Relaxed structures from a DFT study of MoOBr4 adsorbed on Mo/N-terminated β-Mo2N(001)

They can include metastable forms and reference structures, such as a clean host or a free molecule. Learned potentials proposed many of the starting structures, and made any amorphous part.

A slab (Br4Mo73N36O), relaxed in rev-vdW-DF2 with the first 72 atoms held:
114
Lattice="12.0037 0 0 -3.0009 9.0027 0 0 0 27.5" pbc="T T F"
Mo 1.511 1.5 6
Mo 7.512 1.5 6
Mo -1.49 4.501 6
Mo 4.511 4.501 6
Mo 1.51 7.502 6
Mo 7.512 7.502 6
N 0.01 0 6.094
N 6.012 0 6.094
N 3.011 3.001 6.094
N 9.013 3.001 6.094
N 0.01 6.002 6.094
N 6.012 6.002 6.094
Mo 4.511 1.5 6.189
Mo 10.513 1.5 6.189
Mo 1.511 4.501 6.189
Mo 7.512 4.501 6.189
Mo -1.49 7.502 6.189
Mo 4.511 7.502 6.189
Mo 3.011 0 7.997
Mo 9.013 0 7.997
Mo 0.01 3.001 7.997
Mo 6.012 3.001 7.997
Mo 3.011 6.002 7.997
Mo 9.013 6.002 7.997
N 1.511 1.5 8.091
N 7.512 1.5 8.091
N -1.49 4.501 8.091
N 4.511 4.501 8.091
N 1.51 7.502 8.091
N 7.512 7.502 8.091
Mo 0.01 0 8.185
Mo 6.012 0 8.185
Mo 3.011 3.001 8.185
Mo 9.013 3.001 8.185
Mo 0.01 6.002 8.185
Mo 6.012 6.002 8.185
Mo 4.511 1.5 9.993
Mo 10.513 1.5 9.993
Mo 1.511 4.501 9.993
Mo 7.512 4.501 9.993
Mo -1.49 7.502 9.993
Mo 4.511 7.502 9.993
N 3.011 0 10.088
N 9.013 0 10.088
N 0.01 3.001 10.088
N 6.012 3.001 10.088
N 3.011 6.002 10.088
N 9.013 6.002 10.088
Mo 1.511 1.5 10.182
Mo 7.512 1.5 10.182
Mo -1.49 4.501 10.182
Mo 4.511 4.501 10.182
Mo 1.51 7.502 10.182
Mo 7.512 7.502 10.182
Mo 0.01 0 11.99
Mo 6.012 0 11.99
Mo 3.011 3.001 11.99
Mo 9.013 3.001 11.99
Mo 0.01 6.002 11.99
Mo 6.012 6.002 11.99
N 4.511 1.5 12.084
N 10.513 1.5 12.084
N 1.511 4.501 12.084
N 7.512 4.501 12.084
N -1.49 7.502 12.084
N 4.511 7.502 12.084
Mo 3.011 0 12.178
Mo 9.013 0 12.178
Mo 0.01 3.001 12.178
Mo 6.012 3.001 12.178
Mo 3.011 6.002 12.178
Mo 9.013 6.002 12.178
N 11.997 0.013 14.048
N 3.012 2.996 14.027
N 0 6.014 14.044
Mo 1.519 1.526 14.148
N 9.009 3.003 14.054
Mo -1.472 4.512 14.124
Mo 4.494 4.489 14.133
N 6.014 6.002 14.052
Mo 1.508 7.479 14.123
N 3.022 8.997 14.05
Mo 7.516 1.498 14.165
Mo 1.517 4.494 14.241
Mo 7.51 7.498 14.165
Mo 4.497 1.49 14.271
Mo 10.48 1.482 14.252
Mo 7.517 4.511 14.267
Mo -1.503 7.522 14.26
Mo 4.537 7.527 14.251
Mo 6.008 0.043 16.043
Mo 9.007 0.003 15.963
Mo 6.022 3.004 15.968
Mo 6.033 6.017 16.049
Mo 9.007 6.008 15.979
Mo 0.001 8.994 15.969
Mo 8.999 8.989 16.038
Mo 0.022 3.037 16.065
Mo 8.971 2.992 16.051
Mo 0.065 5.958 16.127
Mo 2.989 5.979 16.058
Mo 2.929 3.069 16.172
N 4.567 4.484 16.23
N 10.45 4.516 16.205
N 1.516 7.552 16.208
N 1.505 1.456 16.253
N 7.517 1.489 16.362
N 7.499 7.519 16.353
O 2.852 3.155 18.157
Mo 1.564 4.459 18.236
Br -0.354 2.753 18.594
Br -0.37 6.419 18.618
Br 3.301 6.352 18.583
Br 1.634 4.394 20.793

A slab (Br4Mo73N36O), relaxed in rev-vdW-DF2 with the first 72 atoms held:
114
Lattice="12.0037 0 0 -3.0009 9.0027 0 0 0 27.5" pbc="T T F"
Mo 1.511 1.5 6
Mo 7.512 1.5 6
Mo -1.49 4.501 6
Mo 4.511 4.501 6
Mo 1.51 7.502 6
Mo 7.512 7.502 6
N 0.01 0 6.094
N 6.012 0 6.094
N 3.011 3.001 6.094
N 9.013 3.001 6.094
N 0.01 6.002 6.094
N 6.012 6.002 6.094
Mo 4.511 1.5 6.189
Mo 10.513 1.5 6.189
Mo 1.511 4.501 6.189
Mo 7.512 4.501 6.189
Mo -1.49 7.502 6.189
Mo 4.511 7.502 6.189
Mo 3.011 0 7.997
Mo 9.013 0 7.997
Mo 0.01 3.001 7.997
Mo 6.012 3.001 7.997
Mo 3.011 6.002 7.997
Mo 9.013 6.002 7.997
N 1.511 1.5 8.091
N 7.512 1.5 8.091
N -1.49 4.501 8.091
N 4.511 4.501 8.091
N 1.51 7.502 8.091
N 7.512 7.502 8.091
Mo 0.01 0 8.185
Mo 6.012 0 8.185
Mo 3.011 3.001 8.185
Mo 9.013 3.001 8.185
Mo 0.01 6.002 8.185
Mo 6.012 6.002 8.185
Mo 4.511 1.5 9.993
Mo 10.513 1.5 9.993
Mo 1.511 4.501 9.993
Mo 7.512 4.501 9.993
Mo -1.49 7.502 9.993
Mo 4.511 7.502 9.993
N 3.011 0 10.088
N 9.013 0 10.088
N 0.01 3.001 10.088
N 6.012 3.001 10.088
N 3.011 6.002 10.088
N 9.013 6.002 10.088
Mo 1.511 1.5 10.182
Mo 7.512 1.5 10.182
Mo -1.49 4.501 10.182
Mo 4.511 4.501 10.182
Mo 1.51 7.502 10.182
Mo 7.512 7.502 10.182
Mo 0.01 0 11.99
Mo 6.012 0 11.99
Mo 3.011 3.001 11.99
Mo 9.013 3.001 11.99
Mo 0.01 6.002 11.99
Mo 6.012 6.002 11.99
N 4.511 1.5 12.084
N 10.513 1.5 12.084
N 1.511 4.501 12.084
N 7.512 4.501 12.084
N -1.49 7.502 12.084
N 4.511 7.502 12.084
Mo 3.011 0 12.178
Mo 9.013 0 12.178
Mo 0.01 3.001 12.178
Mo 6.012 3.001 12.178
Mo 3.011 6.002 12.178
Mo 9.013 6.002 12.178
N 0.002 0.004 14.039
N 8.998 3.013 14.05
N 0.015 5.991 14.04
N 6.013 0 14.056
Mo 1.506 1.476 14.132
N 3.027 2.988 14.052
Mo -1.472 4.508 14.125
N 6.007 6.004 14.055
Mo 1.49 7.494 14.13
Mo 7.512 7.524 14.121
Mo 7.502 1.505 14.166
Mo 4.519 4.498 14.167
Mo -1.492 7.5 14.225
Mo 4.536 1.515 14.259
Mo 10.517 1.528 14.257
Mo 1.512 4.472 14.258
Mo 7.477 4.478 14.26
Mo 4.514 7.511 14.273
Mo 9.014 0.004 15.974
Mo 0.014 3.01 15.968
Mo 3.029 3.022 16.045
Mo 6.022 3.01 15.969
Mo 9.004 2.971 16.039
Mo 3.023 6.003 15.972
Mo 5.97 5.991 16.05
Mo 6.043 0.016 16.054
Mo -0.038 6.059 16.115
Mo 9.053 6.054 16.07
Mo -2.925 8.966 16.113
Mo -0.002 8.98 16.072
N 1.516 1.549 16.221
N 10.512 4.457 16.23
N 1.575 7.49 16.213
N 7.452 7.518 16.22
N 7.506 1.514 16.358
N 4.522 4.487 16.361
O 9.13 6.13 18.065
Mo -1.588 7.403 18.223
Br 3.362 0.339 18.594
Br 11.701 0.336 18.627
Br 0.34 5.684 18.628
Br -1.676 7.315 20.776

A slab (Br4Mo73N36O), relaxed in rev-vdW-DF2 with the first 72 atoms held:
114
Lattice="12.0037 0 0 -3.0009 9.0027 0 0 0 27.5" pbc="T T F"
Mo 1.511 1.5 6
Mo 7.512 1.5 6
Mo -1.49 4.501 6
Mo 4.511 4.501 6
Mo 1.51 7.502 6
Mo 7.512 7.502 6
N 0.01 0 6.094
N 6.012 0 6.094
N 3.011 3.001 6.094
N 9.013 3.001 6.094
N 0.01 6.002 6.094
N 6.012 6.002 6.094
Mo 4.511 1.5 6.189
Mo 10.513 1.5 6.189
Mo 1.511 4.501 6.189
Mo 7.512 4.501 6.189
Mo -1.49 7.502 6.189
Mo 4.511 7.502 6.189
Mo 3.011 0 7.997
Mo 9.013 0 7.997
Mo 0.01 3.001 7.997
Mo 6.012 3.001 7.997
Mo 3.011 6.002 7.997
Mo 9.013 6.002 7.997
N 1.511 1.5 8.091
N 7.512 1.5 8.091
N -1.49 4.501 8.091
N 4.511 4.501 8.091
N 1.51 7.502 8.091
N 7.512 7.502 8.091
Mo 0.01 0 8.185
Mo 6.012 0 8.185
Mo 3.011 3.001 8.185
Mo 9.013 3.001 8.185
Mo 0.01 6.002 8.185
Mo 6.012 6.002 8.185
Mo 4.511 1.5 9.993
Mo 10.513 1.5 9.993
Mo 1.511 4.501 9.993
Mo 7.512 4.501 9.993
Mo -1.49 7.502 9.993
Mo 4.511 7.502 9.993
N 3.011 0 10.088
N 9.013 0 10.088
N 0.01 3.001 10.088
N 6.012 3.001 10.088
N 3.011 6.002 10.088
N 9.013 6.002 10.088
Mo 1.511 1.5 10.182
Mo 7.512 1.5 10.182
Mo -1.49 4.501 10.182
Mo 4.511 4.501 10.182
Mo 1.51 7.502 10.182
Mo 7.512 7.502 10.182
Mo 0.01 0 11.99
Mo 6.012 0 11.99
Mo 3.011 3.001 11.99
Mo 9.013 3.001 11.99
Mo 0.01 6.002 11.99
Mo 6.012 6.002 11.99
N 4.511 1.5 12.084
N 10.513 1.5 12.084
N 1.511 4.501 12.084
N 7.512 4.501 12.084
N -1.49 7.502 12.084
N 4.511 7.502 12.084
Mo 3.011 0 12.178
Mo 9.013 0 12.178
Mo 0.01 3.001 12.178
Mo 6.012 3.001 12.178
Mo 3.011 6.002 12.178
Mo 9.013 6.002 12.178
Mo -1.471 4.492 13.947
N 0.028 0.007 14.043
Mo 1.565 1.442 14.007
N 3.016 3.011 14.04
N 0.004 5.992 14.044
N 9.006 3.006 14.099
N 6.005 6.035 14.071
N 2.996 8.997 14.078
Mo 7.553 1.473 14.183
Mo 4.47 4.506 14.185
Mo 1.531 4.562 14.249
Mo 1.516 7.46 14.188
Mo 7.516 7.544 14.19
Mo 4.473 1.507 14.272
Mo 10.474 1.477 14.258
Mo 7.503 4.542 14.257
Mo -1.472 7.535 14.261
Mo 4.482 7.496 14.268
Mo 3.037 0.011 15.964
Mo 9.05 0.065 16.048
Mo 0.08 2.999 16.025
Mo 5.969 3.02 15.961
N -1.42 4.568 15.982
Mo 8.94 5.893 16.008
Mo 3.022 6.03 16.005
Mo 11.878 0.024 16.076
Mo 6.004 0.078 16.061
N 1.553 1.404 16.107
Mo 8.862 3.037 16.141
Mo 2.935 3.098 16.088
Mo 5.987 6.006 16.055
Mo 0.065 6.144 16.084
N 7.463 7.457 16.332
N 7.467 1.533 16.366
N 4.507 4.509 16.352
N 1.617 7.567 16.373
O 8.744 4.429 17.612
Mo 10.667 3.857 17.992
Br 10.506 1.001 18.192
Br 1.564 3.46 18.373
Br -0.939 6.463 18.479
Br 10.49 3.527 20.459
